Relaxed structures: P63/mmc Sr(10-10) on P63mc GaN(10-10)

4 cells of Sr(10-10) on 7 of GaN(10-10), with [2-423] along [1-21-6]; the film is strained by −1.8% and −3.2% in the plane and +1.2% along its normal. The learned potential PET-MAD placed the film on the substrate, for up to three pairs of terminations. DFT then relaxed up to 6 Å on each side of the interface, with the rest of the substrate held and the rest of the film rigid, and the same atoms of each slab alone.

The strained slab of P63/mmc Sr(10-10) alone (Sr32), relaxed in r2SCAN+rVV10:
32
Lattice="3.1824 10.3655 0 -9.5471 5.1828 0 0 0 25.6" pbc="T T F"
Sr -3.308 3.506 6.557
Sr -4.897 7.392 6.553
Sr 1.468 9.985 6.56
Sr -6.488 11.283 6.554
Sr 0.667 2.866 7.859
Sr -7.289 4.159 7.859
Sr -0.921 6.752 7.857
Sr -2.512 10.639 7.858
Sr -2.515 1.565 10.228
Sr -4.106 5.454 10.225
Sr 2.257 8.04 10.226
Sr -5.698 9.337 10.224
Sr -0.131 4.806 11.581
Sr -8.087 6.102 11.581
Sr -1.722 8.693 11.581
Sr -3.313 12.58 11.581
Sr -3.315 3.513 14.042
Sr -4.907 7.4 14.042
Sr 1.458 9.991 14.042
Sr -6.498 11.287 14.042
Sr 0.665 2.862 15.38
Sr -7.291 4.157 15.38
Sr -0.926 6.749 15.38
Sr -2.517 10.636 15.38
Sr -2.511 1.566 17.756
Sr -4.103 5.453 17.756
Sr 2.262 8.044 17.756
Sr -5.694 9.34 17.756
Sr -0.123 4.801 19.047
Sr -8.079 6.096 19.047
Sr -1.714 8.688 19.047
Sr -3.305 12.575 19.047
